Relaxed point defects in Sb2Ge2Te5 (P-3m1)

Each is one defect in a periodic cell, named by the atoms that it adds and removes. Nearby atoms may have rearranged, and its site needn't be the most stable one. Unless it was free, the lattice is the bulk crystal's, which may come from another functional.

Sb in place of one Ge atom (Ge31Sb33Te80, charge +1), relaxed in r2SCAN+rVV10:
144
Lattice="16.9832 0 0 8.4916 14.7079 0 0 0 17.215" pbc="T T T"
Te 6.367 3.672 0.003
Te 10.607 3.673 0.002
Te 8.49 7.347 0.004
Te 4.246 7.352 0.002
Te 12.73 7.352 0
Te 16.98 7.355 0.004
Te 6.365 11.021 0
Te 10.611 11.021 0.001
Te 14.855 11.027 0.004
Te 19.102 11.027 0.004
Te 12.736 14.701 0.002
Te 16.979 14.702 0.004
Te 21.221 14.702 0.002
Ge 4.27 2.441 1.717
Ge 8.482 2.441 1.722
Ge 12.695 2.447 1.715
Sb 16.976 2.442 1.689
Ge 6.36 6.12 1.721
Ge 10.606 6.12 1.722
Ge 14.834 6.145 1.719
Ge 19.112 6.143 1.716
Ge 8.482 9.796 1.721
Ge 12.732 9.799 1.723
Ge 16.975 9.802 1.719
Ge 21.215 9.797 1.722
Ge 10.619 13.444 1.715
Ge 23.325 13.441 1.717
Ge 14.855 13.472 1.717
Ge 19.09 13.472 1.719
Te 2.176 1.199 3.431
Te 6.369 1.229 3.395
Te 10.605 1.229 3.395
Te 14.801 1.199 3.43
Te 4.242 4.909 3.39
Te 8.487 4.909 3.389
Te 12.733 4.909 3.391
Te 16.981 4.969 3.426
Te 6.362 8.586 3.389
Te 10.612 8.587 3.389
Te 14.86 8.592 3.395
Te 19.099 8.591 3.395
Te 8.486 12.261 3.391
Te 12.739 12.263 3.395
Te 16.979 12.265 3.389
Te 21.216 12.261 3.395
Sb 6.357 3.679 5.407
Sb 10.599 3.679 5.407
Sb 14.844 3.677 5.434
Sb 19.1 3.677 5.43
Sb 8.478 7.353 5.406
Sb 12.721 7.352 5.405
Sb 21.221 7.35 5.406
Sb 10.6 11.025 5.407
Sb 14.849 11.028 5.409
Sb 19.093 11.025 5.411
Sb 23.341 11.024 5.406
Sb 16.971 14.702 5.412
Sb 25.463 14.7 5.428
Sb 16.97 7.38 5.456
Sb 12.752 14.69 5.456
Sb 21.189 14.688 5.453
Te 4.255 2.459 7.131
Te 8.495 2.458 7.114
Te 12.734 2.457 7.13
Te 16.99 2.454 7.132
Te 6.376 6.136 7.116
Te 10.616 6.137 7.114
Te 14.859 6.136 7.131
Te 19.114 6.134 7.129
Te 8.495 9.809 7.116
Te 12.745 9.812 7.112
Te 16.987 9.827 7.139
Te 21.233 9.81 7.116
Te 10.619 13.482 7.129
Te 14.882 13.476 7.138
Te 19.088 13.474 7.142
Te 23.354 13.48 7.129
Te 2.112 1.216 10.098
Te 6.36 1.216 10.107
Te 10.6 1.212 10.102
Te 14.848 1.213 10.098
Te 4.236 4.892 10.103
Te 8.48 4.887 10.088
Te 12.725 4.892 10.102
Te 16.972 4.89 10.1
Te 6.35 8.571 10.086
Te 10.611 8.573 10.087
Te 14.85 8.571 10.104
Te 19.096 8.57 10.104
Te 8.481 12.246 10.101
Te 12.731 12.246 10.105
Te 16.974 12.243 10.113
Te 21.214 12.244 10.101
Sb 8.498 7.35 11.748
Sb 0.006 0 11.807
Sb 2.122 3.67 11.808
Sb 6.372 3.665 11.803
Sb 10.619 3.664 11.801
Sb 14.869 3.668 11.805
Sb 4.244 7.354 11.802
Sb 12.753 7.353 11.803
Sb 16.988 7.35 11.809
Sb 6.366 11.029 11.8
Sb 10.627 11.03 11.8
Sb 14.868 11.027 11.823
Sb 19.112 11.027 11.822
Sb 12.742 14.704 11.81
Sb 16.989 14.702 11.821
Sb 21.234 14.703 11.808
Te 4.249 2.441 13.829
Te 8.489 2.44 13.833
Te 12.727 2.44 13.827
Te 16.98 2.439 13.829
Te 6.382 6.124 13.823
Te 10.595 6.123 13.823
Te 14.851 6.117 13.829
Te 19.11 6.118 13.828
Te 8.488 9.778 13.825
Te 12.732 9.79 13.833
Te 16.982 9.791 13.834
Te 21.23 9.79 13.834
Te 10.611 13.464 13.828
Te 14.858 13.468 13.833
Te 19.103 13.468 13.833
Te 23.348 13.464 13.829
Ge 8.496 12.188 15.449
Ge 2.141 1.214 15.475
Ge 6.377 1.224 15.5
Ge 10.615 1.224 15.501
Ge 14.843 1.218 15.476
Ge 4.308 4.936 15.45
Ge 8.494 4.907 15.497
Ge 12.683 4.938 15.452
Ge 16.99 4.924 15.479
Ge 6.373 8.577 15.498
Ge 10.616 8.58 15.498
Ge 14.865 8.585 15.5
Ge 19.109 8.586 15.502
Ge 12.747 12.255 15.5
Ge 16.987 12.258 15.502
Ge 21.228 12.257 15.501
Te 2.163 3.702 17.186
Te 14.811 3.702 17.181
Te 8.487 14.653 17.184

Ge in place of one Sb atom (Ge33Sb31Te80, charge -1), relaxed in r2SCAN+rVV10:
144
Lattice="16.9832 0 0 8.4916 14.7079 0 0 0 17.215" pbc="T T T"
Te 2.127 3.675 0.008
Te 6.377 3.675 0.004
Te 10.622 3.677 0.004
Te 14.866 3.675 0.006
Te 8.498 7.346 0.005
Te 4.246 7.35 0.008
Te 12.745 7.35 0.006
Te 16.986 7.353 0.007
Te 6.372 11.022 0.007
Te 10.622 11.024 0.008
Te 14.864 11.029 0.006
Te 19.108 11.028 0.007
Te 8.498 14.703 0.007
Te 12.744 14.704 0.006
Te 16.986 14.705 0.009
Te 21.233 14.706 0.009
Ge 8.486 2.424 1.743
Ge 16.973 2.427 1.737
Ge 6.354 6.128 1.743
Ge 10.617 6.125 1.738
Ge 14.853 6.117 1.727
Ge 19.103 6.119 1.724
Ge 12.732 9.791 1.726
Ge 16.978 9.795 1.721
Ge 21.223 9.792 1.725
Ge 10.599 13.478 1.741
Ge 14.857 13.473 1.725
Ge 19.1 13.471 1.726
Ge 23.351 13.474 1.733
Ge 4.178 2.407 1.788
Ge 12.787 2.406 1.783
Ge 8.485 9.868 1.792
Te 2.104 1.219 3.391
Te 6.372 1.231 3.39
Te 10.62 1.23 3.393
Te 14.882 1.22 3.389
Te 4.247 4.908 3.393
Te 8.495 4.909 3.397
Te 12.744 4.911 3.394
Te 16.987 4.905 3.392
Te 6.371 8.587 3.392
Te 10.621 8.587 3.393
Te 14.867 8.584 3.391
Te 19.11 8.585 3.391
Te 8.495 12.288 3.391
Te 12.741 12.262 3.39
Te 16.989 12.264 3.39
Te 21.237 12.263 3.389
Sb 6.353 3.674 5.416
Sb 10.607 3.674 5.416
Sb 14.869 3.653 5.427
Sb 19.071 3.656 5.431
Sb 8.477 7.358 5.414
Sb 12.728 7.357 5.418
Sb 16.971 7.352 5.417
Sb 21.213 7.358 5.419
Sb 14.846 11.033 5.419
Sb 19.096 11.033 5.418
Sb 10.589 11.063 5.428
Sb 23.348 11.064 5.433
Sb 12.689 14.7 5.426
Sb 16.969 14.704 5.419
Sb 21.248 14.699 5.431
Ge 16.969 0.002 5.465
Te 16.988 2.371 7.078
Te 4.246 2.453 7.129
Te 8.499 2.458 7.125
Te 12.748 2.453 7.132
Te 6.375 6.135 7.125
Te 10.62 6.136 7.122
Te 14.87 6.125 7.127
Te 19.108 6.127 7.126
Te 8.497 9.819 7.131
Te 12.739 9.821 7.125
Te 16.991 9.811 7.129
Te 21.237 9.82 7.128
Te 10.542 13.532 7.075
Te 14.856 13.49 7.124
Te 19.12 13.488 7.127
Te 23.434 13.533 7.072
Te 2.126 1.212 10.115
Te 6.375 1.215 10.118
Te 10.614 1.217 10.116
Te 14.865 1.211 10.115
Te 4.254 4.893 10.118
Te 8.496 4.89 10.114
Te 12.737 4.894 10.116
Te 16.988 4.89 10.108
Te 6.373 8.568 10.119
Te 10.617 8.564 10.117
Te 14.864 8.567 10.111
Te 19.114 8.569 10.112
Te 8.494 12.247 10.117
Te 12.739 12.246 10.11
Te 16.987 12.246 10.113
Te 21.235 12.246 10.108
Sb 8.512 0.002 11.843
Sb 2.146 3.676 11.823
Sb 6.398 3.677 11.842
Sb 10.628 3.679 11.842
Sb 14.878 3.677 11.82
Sb 4.268 7.346 11.843
Sb 8.511 7.339 11.84
Sb 12.754 7.346 11.842
Sb 17.002 7.344 11.823
Sb 6.383 11.021 11.824
Sb 10.64 11.021 11.821
Sb 14.878 11.026 11.824
Sb 19.127 11.026 11.82
Sb 8.512 14.701 11.825
Sb 12.765 14.701 11.823
Sb 21.238 14.701 11.821
Te 4.247 2.436 13.841
Te 8.496 2.434 13.838
Te 12.744 2.436 13.84
Te 16.986 2.438 13.844
Te 6.372 6.114 13.838
Te 10.621 6.114 13.837
Te 14.868 6.115 13.839
Te 19.108 6.115 13.841
Te 8.495 9.793 13.842
Te 12.74 9.793 13.841
Te 16.986 9.793 13.839
Te 21.233 9.794 13.845
Te 10.615 13.468 13.843
Te 14.861 13.467 13.841
Te 19.111 13.468 13.844
Te 23.356 13.469 13.845
Ge 2.135 1.231 15.51
Ge 6.373 1.249 15.533
Ge 10.629 1.247 15.529
Ge 14.866 1.23 15.509
Ge 4.267 4.893 15.532
Ge 12.738 4.894 15.528
Ge 16.995 4.899 15.522
Ge 6.395 8.58 15.527
Ge 10.609 8.585 15.531
Ge 14.868 8.584 15.506
Ge 19.115 8.583 15.507
Ge 8.501 12.256 15.509
Ge 12.74 12.266 15.518
Ge 16.99 12.261 15.506
Ge 21.244 12.263 15.518
Ge 8.502 4.91 15.592
